Relaxed structures: Nb(110) on LiF(001) (rock salt structure)

The metal film is strained to fit the substrate, and the learned potential PET-MAD placed it. DFT then relaxed the substrate's upper half and the film's two nearest planes, with the rest of the film rigid.

The substrate's slab alone (50 F and 50 Li atoms), relaxed in r2SCAN+rVV10:
100
Lattice="-5.619 0 0 -2.8095 -14.0475 0 0 0 28.9292" pbc="T T F"
F -7.024 -12.641 5.5
F -4.215 -12.641 5.5
F -7.024 -9.831 5.5
F -4.215 -9.831 5.5
F -4.215 -7.022 5.5
F -1.405 -7.022 5.5
F -4.215 -4.212 5.5
F -1.405 -4.212 5.5
F -4.215 -1.403 5.5
F -1.405 -1.403 5.5
Li -5.619 -14.045 5.559
Li -2.809 -14.045 5.559
Li -5.619 -11.235 5.559
Li -2.809 -11.235 5.559
Li -5.619 -8.426 5.559
Li -2.809 -8.426 5.559
Li -5.619 -5.616 5.559
Li -2.809 -5.616 5.559
Li -5.619 -2.807 5.559
Li -2.809 -2.807 5.559
F -5.619 -14.046 7.512
F -2.809 -14.046 7.512
Li -7.023 -12.641 7.5
Li -4.214 -12.641 7.5
F -5.619 -11.236 7.512
F -2.809 -11.236 7.512
Li -7.023 -9.831 7.5
Li -4.214 -9.831 7.5
F -5.619 -8.427 7.512
F -2.809 -8.427 7.512
Li -4.214 -7.022 7.5
Li -1.404 -7.022 7.5
F -5.619 -5.617 7.512
F -2.809 -5.617 7.512
Li -4.214 -4.212 7.5
Li -1.404 -4.212 7.5
F -5.619 -2.808 7.512
F -2.809 -2.808 7.512
Li -4.214 -1.403 7.5
Li -1.404 -1.403 7.5
F -7.024 -12.643 9.497
F -4.214 -12.643 9.497
Li -5.619 -11.238 9.497
Li -2.809 -11.238 9.497
F -7.024 -9.833 9.497
F -4.214 -9.833 9.497
Li -5.619 -8.428 9.497
Li -2.809 -8.428 9.497
F -4.214 -7.024 9.497
F -1.405 -7.024 9.497
Li -5.619 -5.619 9.497
Li -2.809 -5.619 9.497
F -4.214 -4.214 9.497
F -1.405 -4.214 9.497
Li -5.619 -2.809 9.497
Li -2.809 -2.809 9.497
F -4.214 -1.405 9.497
F -1.405 -1.405 9.497
Li -2.809 0 9.497
Li 0 0 9.497
Li -7.027 -12.646 11.489
Li -4.217 -12.646 11.489
F -5.622 -11.241 11.477
F -2.812 -11.241 11.477
Li -7.027 -9.836 11.489
Li -4.217 -9.836 11.489
F -5.622 -8.431 11.477
F -2.812 -8.431 11.477
Li -4.217 -7.027 11.489
Li -1.408 -7.027 11.489
F -5.622 -5.622 11.477
F -2.812 -5.622 11.477
Li -4.217 -4.217 11.489
Li -1.408 -4.217 11.489
F -5.622 -2.812 11.477
F -2.812 -2.812 11.477
Li -4.217 -1.408 11.489
Li -1.407 -1.408 11.489
F -2.812 -0.003 11.477
F -0.003 -0.003 11.477
Li -5.623 -11.24 13.426
Li -2.814 -11.24 13.426
Li -5.623 -8.43 13.426
Li -2.814 -8.43 13.426
Li -5.623 -5.621 13.426
Li -2.814 -5.621 13.426
Li -5.623 -2.811 13.426
Li -2.814 -2.811 13.426
Li -2.814 -0.002 13.426
Li -0.004 -0.002 13.426
F -7.026 -12.649 13.485
F -4.216 -12.649 13.485
F -7.026 -9.84 13.485
F -4.216 -9.84 13.485
F -4.216 -7.03 13.485
F -1.407 -7.03 13.485
F -4.216 -4.221 13.485
F -1.407 -4.221 13.485
F -4.216 -1.411 13.485
F -1.407 -1.411 13.485

The strained film alone (40 Nb atoms), relaxed in r2SCAN+rVV10:
40
Lattice="-5.619 0 0 -2.8095 -14.0475 0 0 0 28.9292" pbc="T T F"
Nb -5.588 -13.529 15.91
Nb -3.06 -12.124 15.91
Nb -6.15 -10.719 15.91
Nb -3.622 -9.314 15.91
Nb -6.712 -7.91 15.91
Nb -4.184 -6.505 15.91
Nb -1.655 -5.1 15.91
Nb -4.745 -3.695 15.91
Nb -2.217 -2.291 15.91
Nb -5.307 -0.886 15.91
Nb -7.134 -12.824 18.084
Nb -4.605 -11.419 18.084
Nb -2.076 -10.014 18.084
Nb -5.167 -8.61 18.084
Nb -2.638 -7.205 18.084
Nb -5.729 -5.8 18.084
Nb -3.2 -4.395 18.084
Nb -0.672 -2.991 18.084
Nb -3.762 -1.586 18.084
Nb -1.234 -0.181 18.084
Nb -5.589 -13.524 20.384
Nb -3.06 -12.12 20.384
Nb -6.151 -10.715 20.384
Nb -3.622 -9.31 20.384
Nb -6.713 -7.905 20.384
Nb -4.184 -6.5 20.384
Nb -1.656 -5.096 20.384
Nb -4.746 -3.691 20.384
Nb -2.218 -2.286 20.384
Nb -5.308 -0.881 20.384
Nb -7.134 -12.822 22.714
Nb -4.606 -11.417 22.714
Nb -2.077 -10.012 22.714
Nb -5.168 -8.608 22.714
Nb -2.639 -7.203 22.714
Nb -5.729 -5.798 22.714
Nb -3.201 -4.393 22.714
Nb -0.672 -2.989 22.714
Nb -3.763 -1.584 22.714
Nb -1.234 -0.179 22.714
